Computed properties of Ta2MoTe3S3 (Cm)

Ta2MoTe3S3 was derived from Ta2WTe6 (C2/m; itself a constructed crystal) by replacing 50% of the Te by S in an ordered pattern, then replacing W by Mo.

Method
r2SCAN+D3(BJ): meta-GGA DFT (VASP), gave the structure
rev-vdW-DF2: plane-wave DFT (VASP), relaxed for itself
optPBE-vdW: plane-wave DFT (VASP), relaxed for itself

Computing times, on virtual CPUs of a shared Intel Xeon server
Method | k-points | One run
r2SCAN+D3(BJ) (VASP) | 9×9×9 | 3.9 min on 8 CPUs
rev-vdW-DF2 (VASP) | 9×9×9 | 2.4 min on 8 CPUs
optPBE-vdW (VASP) | 9×9×9 | 2.6 min on 8 CPUs
One run is the wall time to compute the 9-atom cell from scratch, at fixed geometry with those k-points, plus any analysis of its bands, orbitals and charges, which differs between methods.

The formation energy's elemental references include the S8 molecule. optPBE-vdW is a nonlocal van der Waals functional whose exchange was fitted to molecular dimers. The density of states is a broadened average over interpolated bands, and can be 20% or more from the value at the Fermi level itself.

Structure
{"space_group": "Cm (No. 8)", "abc_angstrom": [13.978, 3.484, 9.324], "angles": [90, 115.33, 90], "sites": [["S", "2a", 0.9819, 0, 0.7074], ["Te", "2a", 0.9887, 0, 0.2837], ["Te", "2a", 0.687, 0, 0.6296], ["S", "2a", 0.2831, 0, 0.3973], ["Te", "2a", 0.6697, 0, 0.027], ["S", "2a", 0.373, 0, 0.9586], ["Ta", "2a", 0.6446, 0, 0.297], ["Ta", "2a", 0.3642, 0, 0.705], ["Mo", "2a", 0.0078, 0, 0.9944]]}

Properties
Formation energy (eV/atom): r2SCAN+D3(BJ) gives −0.753, rev-vdW-DF2 gives −0.695, optPBE-vdW gives −0.688
Volume per atom (Å³): r2SCAN+D3(BJ) gives 22.80, rev-vdW-DF2 gives 22.56, optPBE-vdW gives 23.95
Density of states at E_F (states/eV per atom): r2SCAN+D3(BJ) gives 0.24, rev-vdW-DF2 gives 0.32, optPBE-vdW gives 0.31

It has no band gap in r2SCAN+D3(BJ), and the states at the Fermi level are mainly Mo d, Ta d and Te p.